Relaxed structures from a DFT study of atomic Mo adsorbed on Si-terminated Mo3Si(110)

They can include metastable forms and reference structures, such as a clean host or a free molecule. Learned potentials proposed many of the starting structures, and made any amorphous part.

A slab (Mo49Si24), relaxed in rev-vdW-DF2 with the first 32 atoms held:
73
Lattice="11.9807 0 0 -3.9936 11.2955 0 0 0 20" pbc="T T F"
Si 5.99 0 6
Si 9.984 1.412 6
Si 1.997 2.824 6
Si 5.99 4.236 6
Si -1.997 5.648 6
Si 1.997 7.06 6
Si 5.99 8.472 6
Si -1.997 9.884 6
Mo 0.499 0.706 6.865
Mo 3.494 0.706 6.865
Mo -0.499 3.53 6.865
Mo 8.486 3.53 6.865
Mo 4.493 6.354 6.865
Mo 7.488 6.354 6.865
Mo 0.499 9.178 6.865
Mo 3.494 9.178 6.865
Mo 7.987 0.706 7.729
Mo 5.99 2.118 7.729
Mo 3.994 3.53 7.729
Mo 1.997 4.942 7.729
Mo 0 6.354 7.729
Mo -1.997 7.766 7.729
Mo 7.987 9.178 7.729
Mo 5.99 10.589 7.729
Mo 1.498 2.118 8.594
Mo 10.483 2.118 8.594
Mo 6.489 4.942 8.594
Mo 9.485 4.942 8.594
Mo 2.496 7.766 8.594
Mo 5.491 7.766 8.594
Mo -1.498 10.589 8.594
Mo 1.498 10.589 8.594
Si 3.99 1.388 9.441
Si 7.974 2.833 9.441
Si -0.002 4.233 9.442
Si 4.002 5.65 9.424
Si 7.965 7.048 9.441
Si -0.001 8.48 9.424
Si 3.984 9.87 9.437
Si -3.98 11.287 9.441
Mo 9.465 0.678 10.251
Mo 5.425 3.435 10.314
Mo 2.565 3.604 10.322
Mo 1.44 6.272 10.349
Mo -1.451 6.444 10.322
Mo -2.564 9.084 10.314
Mo 6.556 0.751 10.377
Mo 6.51 9.255 10.377
Mo 3.978 7.719 11.116
Mo 1.958 9.148 11.116
Mo 1.994 0.705 11.157
Mo 0.016 2.131 11.155
Mo 9.991 3.549 11.155
Mo 7.987 4.939 11.157
Mo 5.975 6.329 11.167
Mo -0.018 10.567 11.167
Mo 4.433 10.505 12.037
Mo 4.474 2.015 12.109
Mo 7.559 2.175 12.085
Mo 0.442 4.86 12.11
Mo 3.546 4.994 12.109
Mo 8.396 7.713 12.109
Mo -0.467 7.832 12.109
Mo 7.518 10.675 12.084
Si 9.947 1.36 12.68
Si 2.061 2.879 12.691
Si 5.949 4.143 12.689
Si -1.965 5.727 12.691
Si -2.07 9.814 12.689
Si 1.946 6.987 12.759
Si 5.94 8.501 12.816
Si 2.042 11.257 12.816
Mo 3.351 8.974 13.484

A slab (Mo49Si24), relaxed in rev-vdW-DF2 with the first 32 atoms held:
73
Lattice="11.9807 0 0 -3.9936 11.2955 0 0 0 20" pbc="T T F"
Si 5.99 0 6
Si 9.984 1.412 6
Si 1.997 2.824 6
Si 5.99 4.236 6
Si -1.997 5.648 6
Si 1.997 7.06 6
Si 5.99 8.472 6
Si -1.997 9.884 6
Mo 0.499 0.706 6.865
Mo 3.494 0.706 6.865
Mo -0.499 3.53 6.865
Mo 8.486 3.53 6.865
Mo 4.493 6.354 6.865
Mo 7.488 6.354 6.865
Mo 0.499 9.178 6.865
Mo 3.494 9.178 6.865
Mo 7.987 0.706 7.729
Mo 5.99 2.118 7.729
Mo 3.994 3.53 7.729
Mo 1.997 4.942 7.729
Mo 0 6.354 7.729
Mo -1.997 7.766 7.729
Mo 7.987 9.178 7.729
Mo 5.99 10.589 7.729
Mo 1.498 2.118 8.594
Mo 10.483 2.118 8.594
Mo 6.489 4.942 8.594
Mo 9.485 4.942 8.594
Mo 2.496 7.766 8.594
Mo 5.491 7.766 8.594
Mo -1.498 10.589 8.594
Mo 1.498 10.589 8.594
Si 0.007 0.011 9.434
Si 3.986 1.403 9.441
Si 7.994 2.832 9.441
Si -0.007 4.225 9.433
Si 4.016 5.641 9.433
Si 3.97 9.892 9.432
Si 7.966 7.044 9.451
Si 0.021 8.487 9.452
Mo 9.429 0.613 10.324
Mo 6.556 0.785 10.332
Mo 5.424 3.45 10.332
Mo 2.551 3.622 10.323
Mo 1.451 6.278 10.346
Mo -1.446 6.433 10.309
Mo -2.549 9.098 10.309
Mo 6.536 9.254 10.345
Mo 3.994 7.767 11.038
Mo 2.005 0.722 11.161
Mo 0 2.118 11.159
Mo 9.976 3.514 11.16
Mo 7.982 4.939 11.166
Mo 5.99 6.352 11.213
Mo 1.998 9.18 11.218
Mo 0.005 10.591 11.167
Mo 4.442 2.062 12.12
Mo 7.538 2.174 12.12
Mo 0.411 4.831 12.082
Mo 3.563 5.08 12.138
Mo 8.481 7.714 12.098
Mo -0.498 7.816 12.099
Mo 4.426 10.458 12.134
Mo 7.576 10.701 12.083
Si 6.033 0.073 12.714
Si 9.931 1.32 12.701
Si 2.05 2.918 12.701
Si 5.947 4.162 12.713
Si -1.968 5.694 12.686
Si -2.028 9.837 12.686
Si 1.769 6.925 12.835
Si 6.212 8.61 12.832
Mo 4.002 7.733 13.385
